Relaxed structures from a DFT study of these cases:
- a Si vacancy near the interface of nitrided SiO2 on 4H-SiC(11-20)
- a Si vacancy with added 4 H near the interface of nitrided SiO2 on 4H-SiC(11-20)

They can include metastable forms and reference structures, such as a clean host or a free molecule. Learned potentials proposed many of the starting structures, and made any amorphous part.

A periodic cell (C68H4N12O60Si106, charge -4), relaxed in r2SCAN:
250
Lattice="10.6618 0 0 0 10.0772 0 0.2082 1.0451 27.3764" pbc="T T T"
Si 2.634 0.162 0.613
C 2.719 2.122 0.553
Si 0.942 2.872 0.645
Si 8.012 0.391 0.741
Si 9.95 5.377 0.693
Si 6.196 7.806 0.721
C 6.301 9.68 0.695
Si 6.262 2.842 0.782
N 0.877 4.636 0.836
Si 4.586 5.275 0.78
Si 0.933 7.832 0.78
N 1.003 9.597 0.837
N 7.852 2.142 0.889
N 6.213 4.597 0.867
N 4.619 7.03 0.887
N 10.006 7.13 0.883
C 0.037 2.117 2.121
C 8.931 4.657 2.107
C 7.206 7.16 2.136
C 3.619 9.648 2.118
C 8.962 9.69 2.148
Si 0.075 0.228 2.181
Si 5.376 0.254 2.209
C 5.344 2.137 2.229
Si 3.581 2.737 2.213
Si 8.906 2.767 2.182
C 3.581 4.633 2.206
Si 1.817 5.261 2.21
Si 7.159 5.272 2.193
C 1.875 7.143 2.208
Si 3.647 7.741 2.216
Si 8.979 7.788 2.189
Si 2.718 0.21 3.727
Si 8.066 0.24 3.75
C 2.689 2.108 3.715
C 8.06 2.142 3.736
Si 0.915 2.744 3.736
C 0.934 4.636 3.733
C 6.283 4.653 3.726
Si 9.819 5.273 3.739
C 9.83 7.175 3.737
Si 6.298 7.79 3.746
C 0.937 9.677 3.73
C 6.284 9.682 3.716
Si 6.267 2.761 3.771
Si 4.495 5.263 3.772
C 4.517 7.166 3.754
Si 0.957 7.784 3.767
Si 0.056 0.231 5.298
Si 5.394 0.232 5.29
C 0.044 2.124 5.262
C 5.379 2.125 5.272
Si 3.6 2.744 5.292
Si 8.931 2.755 5.304
C 3.602 4.632 5.275
C 8.936 4.642 5.253
Si 1.825 5.261 5.299
Si 7.16 5.271 5.29
C 1.842 7.161 5.277
C 7.176 7.167 5.257
Si 3.623 7.784 5.309
Si 8.947 7.789 5.301
C 3.613 9.674 5.254
C 8.944 9.679 5.267
C 2.71 2.123 6.807
C 8.045 2.128 6.816
Si 0.936 2.753 6.834
Si 6.265 2.767 6.844
C 0.928 4.638 6.802
C 6.285 4.648 6.778
Si 4.511 5.26 6.849
Si 9.817 5.268 6.839
C 4.507 7.162 6.818
C 9.834 7.165 6.808
Si 0.946 7.785 6.839
Si 6.287 7.783 6.839
C 0.944 9.676 6.815
C 6.278 9.672 6.796
Si 2.72 10.309 6.833
Si 8.05 10.312 6.84
C 5.371 2.111 8.329
C 10.713 2.124 8.35
C 3.586 4.646 8.339
C 8.938 4.637 8.344
C 1.84 7.162 8.34
C 7.172 7.164 8.335
C 3.607 9.671 8.345
Si 3.619 2.766 8.374
Si 8.928 2.763 8.392
Si 1.836 5.263 8.363
Si 7.143 5.259 8.421
Si 3.62 7.78 8.387
Si 8.936 7.777 8.381
C 8.944 9.674 8.35
Si 5.384 10.322 8.356
Si 10.714 10.309 8.387
C 6.202 4.596 9.756
C 2.72 2.125 9.9
C 8.043 2.128 9.899
Si 0.94 2.76 9.915
Si 6.273 2.824 9.905
C 0.958 4.642 9.866
Si 4.564 5.256 9.915
C 4.511 7.166 9.896
C 9.844 7.158 9.877
Si 0.944 7.774 9.898
Si 6.314 7.77 9.936
C 0.956 9.668 9.908
C 6.266 9.695 9.85
Si 2.728 10.308 9.913
Si 8.046 10.321 9.915
Si 9.793 5.247 9.95
C 5.387 2.146 11.426
C 10.724 2.103 11.429
C 3.626 4.646 11.44
C 9.054 4.587 11.424
Si 1.845 5.247 11.425
C 1.852 7.163 11.409
C 7.187 7.32 11.4
Si 3.643 7.773 11.448
Si 8.907 7.768 11.416
C 3.616 9.681 11.447
C 8.968 9.698 11.431
Si 5.413 10.328 11.409
Si 3.617 2.768 11.453
Si 8.918 2.811 11.452
Si 10.719 10.31 11.466
Si 9.816 5.257 12.882
C 9.889 7.158 12.946
Si 6.352 7.751 12.905
C 2.668 2.131 13.034
C 8.018 2.121 13.031
Si 0.896 2.728 12.983
Si 6.252 2.825 13
C 0.94 4.626 12.981
Si 4.536 5.257 13.015
C 4.554 7.155 13.01
Si 0.983 7.766 12.965
C 6.285 9.691 12.958
Si 2.708 10.325 12.992
Si 8.06 10.302 12.981
C 0.957 9.659 13.071
C 6.154 4.581 13.256
N 2.005 7.095 14.25
N 10.581 1.999 14.313
N 5.202 2.091 14.274
N 3.454 4.615 14.348
N 7.312 7.145 14.281
N 9.005 9.573 14.342
Si 5.335 10.437 14.341
Si 3.655 2.874 14.444
Si 1.87 5.349 14.396
Si 7.224 5.363 14.423
Si 3.592 7.793 14.446
Si 8.917 7.796 14.396
Si 8.985 2.771 14.493
C 9.003 4.657 14.515
C 3.643 9.654 14.476
Si 10.582 10.329 14.511
H 3.125 10.021 15.371
O 6.304 10.096 15.606
O 0.907 5.157 15.743
O 9.628 7.11 15.746
H 8.44 2.274 15.789
Si 9.959 5.494 15.849
O 4.183 7.318 15.924
O 3.138 2.505 16.007
O 6.707 5.068 15.99
O 0.426 9.921 16.083
O 4.231 4.666 17.123
Si 6.358 10.012 17.163
Si 5.808 5.082 17.27
Si 3.365 3.332 17.371
O 9.552 5.063 17.399
Si 4.611 7.594 17.433
O 7.744 9.336 17.61
O 5.118 9.116 17.689
Si 0.513 10.018 17.683
O 6.41 1.392 17.84
O 5.776 6.574 17.908
O 0.38 1.488 18.135
O 1.947 3.62 18.1
O 6.406 4.014 18.35
O 1.927 9.502 18.304
O 4.207 2.507 18.52
O 3.369 7.363 18.469
O 10.075 9.198 18.591
Si 5.81 2.572 18.728
Si 9.891 5.049 18.947
Si 0.973 2.701 18.99
Si 8.517 9.303 19
O 0.434 6.096 19.31
Si 2.717 8.546 19.33
O 10.373 3.591 19.474
O 7.902 8.047 19.823
O 8.646 5.503 19.915
O 8.252 10.596 19.969
O 3.914 9.343 20.081
O 1.822 2.164 20.274
O 6.252 2.318 20.265
O 1.777 7.949 20.527
Si 0.659 6.815 20.734
Si 8.444 6.872 20.762
Si 7.182 1.206 20.965
O 9.902 7.41 21.264
Si 4.548 9.784 21.482
O 6.135 10.141 21.492
Si 2.347 1.841 21.741
O 3.737 1.04 21.89
O 1.04 5.725 21.892
O 7.468 6.626 22.029
O 8.041 1.963 22.129
O 1.166 0.984 22.469
O 4.295 8.575 22.534
O 2.64 3.174 22.626
O 9.684 4.116 22.648
O 7.005 4.223 22.944
Si 8.326 3.276 23.035
Si 0.183 5.166 23.149
Si 6.846 5.803 23.286
O 5.306 6.306 23.55
Si 4.935 7.883 23.839
O 10.175 6.371 23.965
O 6.388 8.532 24.051
Si 1.021 10.848 24.064
Si 2.314 3.399 24.195
O 1.206 4.558 24.235
O 10.131 10.722 24.427
O 1.914 9.595 24.512
O 8.588 2.789 24.566
O 7.692 5.99 24.662
O 1.634 2.069 24.813
O 8.882 8.264 25.029
O 7.558 10.525 24.98
O 3.602 3.744 25.083
Si 9.1 6.665 25.119
O 3.996 8.22 25.123
Si 8.891 1.332 25.195
Si 7.425 8.938 25.196
Si 2.844 9.176 25.775
Si 4.039 3.985 26.63
O 9.544 6.125 26.568
O 6.9 8.404 26.61
O 3.39 10.494 26.598
O 9.159 1.299 26.771
O 5.594 3.466 26.812
H 0.42 3.613 26.772
O 4.112 5.615 26.829
O 1.872 8.368 26.776
H 5.968 11.075 27.184

A periodic cell (C68H4N12O60Si106, charge -4), relaxed in r2SCAN:
250
Lattice="10.6618 0 0 0 10.0772 0 0.2082 1.0451 27.3764" pbc="T T T"
Si 2.629 0.167 0.605
C 2.713 2.129 0.553
Si 0.936 2.88 0.642
Si 8.006 0.401 0.733
Si 9.942 5.384 0.69
Si 6.189 7.814 0.711
C 6.294 9.689 0.69
Si 6.256 2.852 0.785
N 0.869 4.644 0.839
Si 4.579 5.285 0.78
Si 0.93 7.837 0.773
N 0.997 9.603 0.833
N 7.844 2.153 0.893
N 6.204 4.606 0.881
N 4.612 7.039 0.883
N 10.002 7.137 0.879
C 0.03 2.126 2.12
C 8.924 4.666 2.112
C 7.198 7.17 2.128
C 3.611 9.658 2.114
C 8.955 9.7 2.144
Si 0.069 0.236 2.174
Si 5.369 0.262 2.203
C 5.337 2.145 2.232
Si 3.573 2.745 2.21
Si 8.9 2.776 2.181
C 3.574 4.641 2.208
Si 1.81 5.271 2.209
Si 7.153 5.283 2.2
C 1.868 7.152 2.206
Si 3.639 7.751 2.209
Si 8.972 7.797 2.182
Si 2.71 0.218 3.721
Si 8.06 0.248 3.745
C 2.682 2.118 3.714
C 8.054 2.152 3.738
Si 0.907 2.752 3.733
C 0.925 4.645 3.736
C 6.276 4.661 3.744
Si 9.812 5.284 3.739
C 4.509 7.175 3.747
C 9.822 7.185 3.732
Si 6.291 7.799 3.733
C 0.929 9.687 3.726
C 6.277 9.692 3.712
Si 6.26 2.768 3.771
Si 4.486 5.274 3.771
Si 0.949 7.793 3.761
C 7.169 7.178 5.242
C 3.605 9.686 5.248
Si 0.051 0.239 5.295
Si 5.386 0.241 5.284
C 5.371 2.137 5.273
C 10.7 2.133 5.262
Si 3.59 2.753 5.288
Si 8.926 2.763 5.303
C 3.594 4.642 5.276
C 8.929 4.652 5.263
Si 1.817 5.274 5.298
Si 7.153 5.286 5.303
C 1.833 7.171 5.27
Si 3.613 7.796 5.298
Si 8.941 7.799 5.295
C 8.936 9.69 5.265
C 2.705 2.132 6.804
C 8.038 2.139 6.817
Si 0.929 2.759 6.832
Si 6.26 2.766 6.84
C 0.93 4.646 6.811
C 6.267 4.653 6.814
Si 4.492 5.28 6.841
Si 9.817 5.285 6.839
C 4.498 7.174 6.802
C 9.828 7.177 6.804
Si 0.942 7.795 6.836
Si 6.274 7.802 6.812
C 0.939 9.686 6.812
C 6.268 9.69 6.792
Si 2.716 10.315 6.831
Si 8.043 10.319 6.838
C 5.371 2.131 8.335
C 10.701 2.135 8.345
C 3.598 4.646 8.345
C 1.846 7.173 8.329
C 7.151 7.188 8.297
C 3.606 9.685 8.342
C 8.934 9.689 8.348
Si 3.602 2.76 8.378
Si 8.922 2.765 8.393
C 8.926 4.652 8.352
Si 1.826 5.281 8.376
Si 7.151 5.306 8.395
Si 3.621 7.793 8.382
Si 8.925 7.794 8.38
Si 5.387 10.313 8.373
Si 10.706 10.316 8.387
C 2.702 2.131 9.889
C 8.035 2.135 9.906
Si 0.93 2.758 9.912
Si 6.251 2.775 9.906
C 0.93 4.644 9.883
C 6.261 4.642 9.883
Si 4.502 5.284 9.916
Si 9.809 5.297 9.925
C 4.503 7.173 9.883
C 9.861 7.182 9.859
Si 0.947 7.794 9.894
Si 6.298 7.783 9.949
C 0.944 9.687 9.901
C 6.272 9.685 9.869
Si 2.721 10.31 9.924
Si 8.038 10.311 9.93
C 7.282 7.095 11.239
C 10.708 2.121 11.426
C 5.361 2.168 11.392
Si 3.601 2.778 11.444
C 3.61 4.647 11.414
C 8.929 4.625 11.442
Si 1.842 5.288 11.431
C 1.823 7.183 11.388
Si 8.91 7.778 11.44
C 3.604 9.695 11.435
C 8.938 9.685 11.435
Si 8.922 2.752 11.485
Si 7.149 5.336 11.457
Si 3.654 7.776 11.495
Si 5.414 10.316 11.454
Si 10.7 10.297 11.477
C 6.286 9.877 12.925
C 2.667 2.143 13.015
C 8.053 2.139 13.043
Si 0.901 2.726 13
Si 6.255 2.77 12.986
C 0.934 4.631 12.962
C 6.274 4.663 13.021
Si 9.834 5.288 12.958
Si 4.5 5.351 12.988
C 4.395 7.118 12.971
C 9.862 7.167 12.954
Si 0.968 7.77 12.98
Si 2.711 10.326 12.989
Si 8.012 10.268 13.019
C 0.948 9.669 13.058
N 10.603 1.992 14.315
N 5.205 2.184 14.274
N 3.488 4.625 14.313
N 1.942 7.128 14.293
Si 5.357 10.461 14.3
Si 3.645 2.893 14.438
Si 1.896 5.386 14.397
Si 3.604 7.801 14.393
N 9.008 9.572 14.359
Si 9.02 2.776 14.515
C 9.034 4.649 14.55
Si 7.25 5.434 14.491
Si 8.883 7.772 14.487
C 3.653 9.684 14.462
Si 10.575 10.314 14.517
N 7.401 7.069 14.644
H 3.128 10.041 15.357
O 6.306 10.216 15.604
O 0.965 5.075 15.739
O 9.868 7.141 15.739
H 8.464 2.262 15.795
O 6.469 4.731 15.793
Si 10.035 5.518 15.86
O 4.113 7.312 15.902
O 3.108 2.507 15.984
O 0.443 9.918 16.078
Si 6.394 9.99 17.137
O 4.153 4.66 17.159
Si 5.755 4.986 17.171
Si 3.324 3.302 17.369
O 9.573 5.066 17.392
Si 4.664 7.543 17.366
O 7.801 9.338 17.571
O 5.854 6.502 17.726
O 5.186 9.051 17.654
Si 0.537 9.952 17.675
O 6.416 1.324 17.911
O 1.909 3.573 18.102
O 0.398 1.41 18.172
O 6.382 3.969 18.286
O 1.957 9.405 18.257
O 4.191 2.465 18.496
O 3.489 7.308 18.492
O 10.101 9.143 18.598
Si 5.794 2.539 18.717
Si 9.897 5.018 18.942
Si 0.948 2.655 18.998
Si 8.538 9.29 18.978
O 0.464 6.03 19.32
Si 2.774 8.489 19.299
O 10.335 3.54 19.459
O 7.91 8.039 19.808
O 8.655 5.491 19.907
O 8.268 10.583 19.956
O 3.926 9.35 20.058
O 1.811 2.163 20.292
O 6.255 2.335 20.263
O 1.827 7.898 20.5
Si 0.69 6.788 20.721
Si 8.465 6.867 20.742
Si 7.191 1.207 20.935
O 9.93 7.395 21.238
Si 4.558 9.784 21.458
O 6.143 10.146 21.474
Si 2.35 1.831 21.745
O 3.739 1.031 21.887
O 1.061 5.721 21.907
O 7.497 6.629 22.023
O 8.052 1.961 22.11
O 1.169 0.979 22.48
O 4.304 8.578 22.518
O 2.645 3.163 22.636
O 9.689 4.119 22.641
O 7.011 4.224 22.932
Si 8.331 3.274 23.013
Si 0.188 5.164 23.149
Si 6.858 5.806 23.268
O 5.317 6.31 23.535
Si 4.941 7.886 23.82
O 10.182 6.369 23.971
O 6.393 8.536 24.042
Si 1.023 10.845 24.071
Si 2.311 3.392 24.198
O 1.198 4.545 24.245
O 10.135 10.717 24.44
O 8.59 2.789 24.549
O 1.913 9.589 24.517
O 7.693 5.99 24.656
O 1.64 2.062 24.827
O 8.883 8.263 25.035
O 7.559 10.527 24.987
O 3.598 3.748 25.087
Si 9.099 6.662 25.113
O 4.005 8.222 25.113
Si 8.891 1.338 25.188
Si 7.427 8.939 25.189
Si 2.852 9.172 25.77
Si 4.034 3.992 26.628
O 9.535 6.126 26.57
O 6.892 8.408 26.604
O 3.392 10.493 26.6
O 9.155 1.32 26.769
O 5.59 3.476 26.817
H 0.412 3.62 26.772
O 4.107 5.623 26.832
O 1.88 8.367 26.779
H 5.963 11.084 27.178

A periodic cell (C68H4N12O60Si106, charge -3, net moment 1 μB), relaxed in r2SCAN:
250
Lattice="10.6618 0 0 0 10.0772 0 0.2082 1.0451 27.3764" pbc="T T T"
Si 2.633 0.164 0.608
C 2.719 2.124 0.553
Si 0.942 2.874 0.641
Si 8.012 0.393 0.736
Si 9.949 5.379 0.689
Si 6.195 7.809 0.717
C 6.3 9.682 0.695
Si 6.263 2.845 0.78
N 0.876 4.639 0.838
Si 4.585 5.278 0.777
Si 0.932 7.835 0.777
N 1.002 9.599 0.839
N 7.851 2.145 0.892
N 6.212 4.6 0.871
N 4.619 7.033 0.89
N 10.005 7.131 0.885
C 0.037 2.121 2.122
C 8.931 4.661 2.11
C 7.204 7.164 2.138
C 3.617 9.652 2.119
C 8.961 9.694 2.15
Si 0.074 0.232 2.177
Si 5.374 0.257 2.205
C 5.344 2.14 2.231
Si 3.58 2.739 2.208
Si 8.906 2.77 2.179
C 3.58 4.635 2.207
Si 1.817 5.264 2.206
Si 7.159 5.275 2.191
C 1.874 7.146 2.209
Si 3.645 7.745 2.212
Si 8.978 7.792 2.185
Si 2.717 0.213 3.721
Si 8.066 0.243 3.744
C 2.69 2.111 3.716
C 8.06 2.146 3.738
Si 0.915 2.747 3.731
C 0.933 4.639 3.734
C 6.283 4.656 3.73
Si 9.819 5.276 3.734
C 9.829 7.178 3.738
Si 6.297 7.793 3.739
C 0.936 9.681 3.731
C 6.283 9.685 3.718
Si 6.266 2.764 3.767
Si 4.493 5.266 3.767
C 4.515 7.169 3.755
Si 0.956 7.787 3.762
Si 0.057 0.235 5.293
Si 5.393 0.236 5.283
C 0.045 2.128 5.264
C 5.378 2.129 5.275
Si 3.599 2.747 5.287
Si 8.932 2.759 5.299
C 3.601 4.635 5.277
C 8.936 4.646 5.255
Si 1.824 5.265 5.294
Si 7.159 5.274 5.285
C 1.84 7.164 5.278
C 7.175 7.171 5.258
Si 3.621 7.788 5.302
Si 8.947 7.793 5.294
C 3.612 9.678 5.256
C 8.943 9.683 5.269
C 2.711 2.127 6.809
C 8.046 2.133 6.818
Si 0.936 2.756 6.829
Si 6.266 2.768 6.839
C 0.928 4.642 6.804
C 6.284 4.65 6.781
Si 4.507 5.262 6.842
Si 9.817 5.271 6.833
C 4.505 7.165 6.818
C 9.833 7.169 6.81
Si 0.946 7.789 6.832
Si 6.284 7.788 6.823
C 0.944 9.68 6.817
C 6.277 9.678 6.799
Si 2.72 10.313 6.827
Si 8.051 10.318 6.832
C 5.376 2.119 8.341
C 3.585 4.648 8.34
C 8.937 4.644 8.345
C 1.839 7.165 8.34
C 7.172 7.168 8.328
C 3.608 9.677 8.348
C 10.712 2.129 8.351
Si 3.615 2.767 8.372
Si 8.929 2.767 8.387
Si 1.833 5.265 8.359
Si 7.142 5.26 8.407
Si 3.615 7.786 8.376
Si 8.941 7.786 8.37
C 8.943 9.681 8.352
Si 5.384 10.325 8.353
Si 10.716 10.315 8.382
C 6.207 4.626 9.771
C 2.717 2.129 9.904
C 8.041 2.138 9.903
Si 0.937 2.762 9.912
Si 6.272 2.837 9.909
C 0.957 4.644 9.869
Si 4.551 5.257 9.909
Si 9.8 5.252 9.941
C 4.504 7.17 9.894
C 9.851 7.163 9.874
Si 0.954 7.781 9.893
Si 6.284 7.774 9.88
C 0.954 9.674 9.911
C 6.272 9.689 9.863
Si 2.727 10.314 9.912
Si 8.05 10.33 9.909
C 10.711 2.113 11.431
C 5.388 2.151 11.428
C 9.044 4.619 11.429
C 3.624 4.65 11.441
Si 1.843 5.248 11.427
C 1.853 7.165 11.411
C 7.191 7.376 11.402
Si 3.639 7.78 11.449
Si 8.974 7.773 11.419
C 3.615 9.685 11.449
C 8.954 9.692 11.433
Si 5.406 10.334 11.411
Si 3.612 2.77 11.455
Si 8.909 2.823 11.456
Si 10.72 10.314 11.468
Si 9.824 5.259 12.897
C 2.666 2.133 13.035
C 8.015 2.126 13.033
Si 0.894 2.728 12.99
Si 6.249 2.828 13.003
C 0.941 4.626 12.983
Si 4.529 5.252 13.02
C 4.549 7.155 13.016
C 9.897 7.162 12.953
Si 0.993 7.772 12.971
Si 6.324 7.759 12.968
C 6.291 9.682 12.951
Si 2.708 10.329 12.996
Si 8.065 10.307 12.992
C 0.956 9.664 13.072
C 6.16 4.594 13.245
N 10.579 2 14.315
N 5.204 2.088 14.268
N 3.455 4.613 14.346
N 2.006 7.094 14.252
N 7.318 7.139 14.282
N 9.007 9.575 14.344
Si 5.334 10.435 14.35
Si 1.87 5.347 14.404
Si 7.224 5.351 14.439
Si 8.925 7.802 14.41
Si 8.986 2.771 14.503
Si 3.652 2.871 14.452
C 9.005 4.659 14.521
Si 3.587 7.795 14.462
C 3.642 9.655 14.477
Si 10.588 10.331 14.526
H 3.132 10.027 15.375
O 6.315 10.083 15.597
O 0.907 5.155 15.744
O 9.633 7.108 15.746
H 8.433 2.272 15.791
Si 9.961 5.491 15.866
O 4.19 7.314 15.922
O 3.141 2.502 16.006
O 6.697 5.059 15.99
O 0.431 9.914 16.082
O 4.229 4.659 17.12
Si 6.364 10.009 17.162
Si 5.803 5.075 17.28
Si 3.365 3.324 17.38
O 9.547 5.06 17.403
Si 4.612 7.592 17.439
O 7.747 9.33 17.606
O 5.116 9.117 17.674
Si 0.516 10.009 17.69
O 6.413 1.397 17.815
O 5.779 6.572 17.901
O 0.382 1.481 18.128
O 1.944 3.61 18.097
O 1.932 9.493 18.3
O 6.406 4.007 18.35
O 4.212 2.496 18.517
O 3.367 7.357 18.462
O 10.074 9.186 18.582
Si 5.815 2.561 18.728
Si 0.971 2.691 18.994
Si 9.887 5.041 18.957
Si 8.518 9.291 19.002
O 0.431 6.086 19.31
Si 2.718 8.536 19.334
O 10.368 3.578 19.468
O 7.9 8.032 19.814
O 8.639 5.493 19.916
O 8.253 10.585 19.964
O 3.922 9.326 20.079
O 1.822 2.155 20.272
O 6.258 2.301 20.258
O 1.773 7.941 20.524
Si 0.656 6.807 20.736
Si 8.439 6.863 20.765
Si 7.186 1.192 20.969
O 9.898 7.403 21.261
Si 4.55 9.772 21.483
O 6.138 10.128 21.49
Si 2.349 1.832 21.741
O 3.738 1.03 21.88
O 1.038 5.716 21.89
O 7.463 6.619 22.03
O 8.043 1.953 22.128
O 1.168 0.977 22.468
O 4.293 8.567 22.538
O 2.645 3.166 22.623
O 9.684 4.108 22.643
O 7.004 4.214 22.942
Si 8.327 3.269 23.034
Si 0.182 5.156 23.149
Si 6.843 5.794 23.288
O 5.304 6.298 23.555
Si 4.935 7.875 23.842
O 10.175 6.361 23.965
O 6.388 8.526 24.053
Si 1.024 10.842 24.064
Si 2.317 3.393 24.191
O 1.206 4.549 24.233
O 10.135 10.716 24.432
O 1.917 9.589 24.512
O 8.59 2.784 24.565
O 7.691 5.981 24.664
O 1.641 2.062 24.813
O 8.883 8.257 25.031
O 7.561 10.52 24.986
O 3.603 3.743 25.082
Si 9.099 6.657 25.116
O 4 8.215 25.13
Si 8.894 1.328 25.194
Si 7.428 8.933 25.195
Si 2.847 9.172 25.774
Si 4.04 3.986 26.625
O 9.543 6.122 26.57
O 6.903 8.401 26.613
O 3.391 10.491 26.602
O 9.161 1.302 26.773
O 5.594 3.468 26.815
H 0.417 3.614 26.772
O 4.111 5.616 26.831
O 1.874 8.367 26.779
H 5.968 11.077 27.183
